Relaxed structures: P42/nmc ZrO2(100) on C2/c Lu2SiO5(20-1)

6 cells of ZrO2(100) on 2 of Lu2SiO5(20-1), with [011] along [010]; the film is strained by +4.0% and −2.0% in the plane and −0.4% along its normal. The learned potential PET-MAD placed the film on the substrate, for up to three pairs of terminations. DFT then relaxed up to 6 Å on each side of the interface, with the rest of the substrate held and the rest of the film rigid, and the same atoms of each slab alone.

The strained slab of P42/nmc ZrO2(100) alone (132 O and 66 Zr atoms), relaxed in r2SCAN+rVV10:
198
Lattice="6.5639 0 0 0 17.4338 0 0 0 32" pbc="T T F"
O 4.783 0.189 7.01
O 2.691 1.52 6.984
O 0.404 3.093 7.01
O 4.879 4.426 6.984
O 2.596 6.002 7.01
O 0.503 7.33 6.985
O 4.779 8.903 7.011
O 2.691 10.239 6.984
O 0.406 11.811 7.01
O 4.878 13.142 6.984
O 2.593 14.716 7.01
O 0.503 16.049 6.984
Zr 4.68 2.326 7.297
Zr 0.301 5.232 7.297
Zr 2.494 8.137 7.298
Zr 4.678 11.043 7.297
Zr 0.303 13.948 7.297
Zr 2.49 16.854 7.297
Zr 1.486 2.347 8.553
Zr 3.673 5.253 8.554
Zr 5.862 8.158 8.554
Zr 1.485 11.064 8.553
Zr 3.673 13.97 8.553
Zr 5.862 16.875 8.554
O 1.349 0.201 8.809
O 5.8 1.697 8.836
O 3.538 3.106 8.809
O 1.424 4.603 8.834
O 5.725 6.012 8.81
O 3.612 7.508 8.837
O 1.35 8.918 8.808
O 5.799 10.414 8.834
O 3.538 11.823 8.809
O 1.423 13.32 8.835
O 5.725 14.729 8.809
O 3.611 16.225 8.835
O 1.018 2.723 10.587
O 3.204 5.627 10.587
O 5.394 8.534 10.587
O 1.017 11.439 10.587
O 3.205 14.345 10.587
O 5.393 17.25 10.587
O 3.131 1.168 10.748
Zr 4.938 2.042 10.736
O 5.319 4.073 10.748
Zr 0.562 4.947 10.736
O 0.942 6.979 10.748
Zr 2.749 7.853 10.737
O 3.131 9.884 10.749
Zr 4.938 10.759 10.736
O 5.319 12.79 10.748
Zr 0.562 13.664 10.736
O 0.943 15.696 10.748
Zr 2.75 16.57 10.736
O 1.554 0.089 12.421
O 5.914 1.534 12.42
Zr 1.857 2.152 12.419
O 3.742 2.995 12.421
O 1.538 4.44 12.42
Zr 4.045 5.057 12.419
O 5.93 5.901 12.421
O 3.726 7.345 12.42
Zr 6.233 7.963 12.419
O 1.554 8.806 12.421
O 5.914 10.251 12.42
Zr 1.857 10.869 12.419
O 3.742 11.712 12.421
O 1.538 13.157 12.42
Zr 4.045 13.774 12.419
O 5.93 14.618 12.421
O 3.726 16.062 12.42
Zr 6.233 16.68 12.419
O 3.135 1.198 14.21
Zr 5.021 2.039 14.21
O 0.965 2.662 14.209
O 5.323 4.104 14.21
Zr 0.645 4.944 14.21
O 3.153 5.567 14.209
O 0.947 7.009 14.21
Zr 2.833 7.85 14.21
O 5.341 8.473 14.209
O 3.135 9.915 14.21
Zr 5.021 10.756 14.21
O 0.965 11.379 14.209
O 5.323 12.821 14.21
Zr 0.645 13.661 14.21
O 3.153 14.284 14.209
O 0.947 15.726 14.21
Zr 2.833 16.567 14.21
O 5.341 17.19 14.209
O 1.554 0.089 16.001
O 5.914 1.534 16
Zr 1.857 2.152 15.999
O 3.742 2.995 16.001
O 1.538 4.44 16
Zr 4.045 5.057 15.999
O 5.93 5.901 16.001
O 3.726 7.345 16
Zr 6.233 7.963 15.999
O 1.554 8.806 16.001
O 5.914 10.251 16
Zr 1.857 10.869 15.999
O 3.742 11.712 16.001
O 1.538 13.157 16
Zr 4.045 13.774 15.999
O 5.93 14.618 16.001
O 3.726 16.062 16
Zr 6.233 16.68 15.999
O 3.135 1.198 17.789
Zr 5.021 2.039 17.791
O 0.965 2.662 17.789
O 5.323 4.104 17.789
Zr 0.645 4.944 17.791
O 3.153 5.567 17.789
O 0.947 7.009 17.789
Zr 2.833 7.85 17.791
O 5.341 8.473 17.789
O 3.135 9.915 17.789
Zr 5.021 10.756 17.791
O 0.965 11.379 17.789
O 5.323 12.821 17.789
Zr 0.645 13.661 17.791
O 3.153 14.284 17.789
O 0.947 15.726 17.789
Zr 2.833 16.567 17.791
O 5.341 17.19 17.789
O 1.554 0.089 19.581
O 5.914 1.534 19.58
Zr 1.857 2.152 19.579
O 3.742 2.995 19.581
O 1.538 4.44 19.58
Zr 4.045 5.057 19.579
O 5.93 5.901 19.581
O 3.726 7.345 19.58
Zr 6.233 7.963 19.579
O 1.554 8.806 19.581
O 5.914 10.251 19.58
Zr 1.857 10.869 19.579
O 3.742 11.712 19.581
O 1.538 13.157 19.58
Zr 4.045 13.774 19.579
O 5.93 14.618 19.581
O 3.726 16.062 19.58
Zr 6.233 16.68 19.579
O 3.132 1.161 21.251
Zr 4.936 2.034 21.259
O 5.32 4.067 21.251
Zr 0.56 4.939 21.259
O 0.944 6.972 21.251
Zr 2.748 7.845 21.259
O 3.132 9.878 21.251
Zr 4.936 10.751 21.259
O 5.32 12.784 21.251
Zr 0.56 13.656 21.259
O 0.944 15.689 21.251
Zr 2.748 16.562 21.259
O 1.031 2.726 21.415
O 3.219 5.632 21.415
O 5.407 8.537 21.415
O 1.031 11.443 21.415
O 3.219 14.349 21.415
O 5.407 17.254 21.415
O 1.326 0.22 23.216
O 5.777 1.716 23.163
O 3.514 3.126 23.216
O 1.401 4.622 23.163
O 5.702 6.032 23.216
O 3.589 7.527 23.163
O 1.326 8.937 23.216
O 5.777 10.433 23.163
O 3.514 11.843 23.216
O 1.401 13.338 23.163
O 5.702 14.748 23.216
O 3.589 16.244 23.163
Zr 1.48 2.355 23.46
Zr 3.668 5.261 23.46
Zr 5.856 8.166 23.46
Zr 1.48 11.072 23.46
Zr 3.668 13.978 23.46
Zr 5.856 16.883 23.46
Zr 4.669 2.33 24.711
Zr 0.293 5.235 24.711
Zr 2.481 8.141 24.711
Zr 4.669 11.047 24.711
Zr 0.293 13.952 24.711
Zr 2.481 16.858 24.711
O 4.783 0.187 25.009
O 2.697 1.516 25.034
O 0.407 3.093 25.009
O 4.885 4.422 25.034
O 2.595 5.998 25.009
O 0.509 7.328 25.034
O 4.783 8.904 25.009
O 2.697 10.233 25.034
O 0.407 11.81 25.009
O 4.885 13.139 25.034
O 2.595 14.715 25.009
O 0.509 16.044 25.034
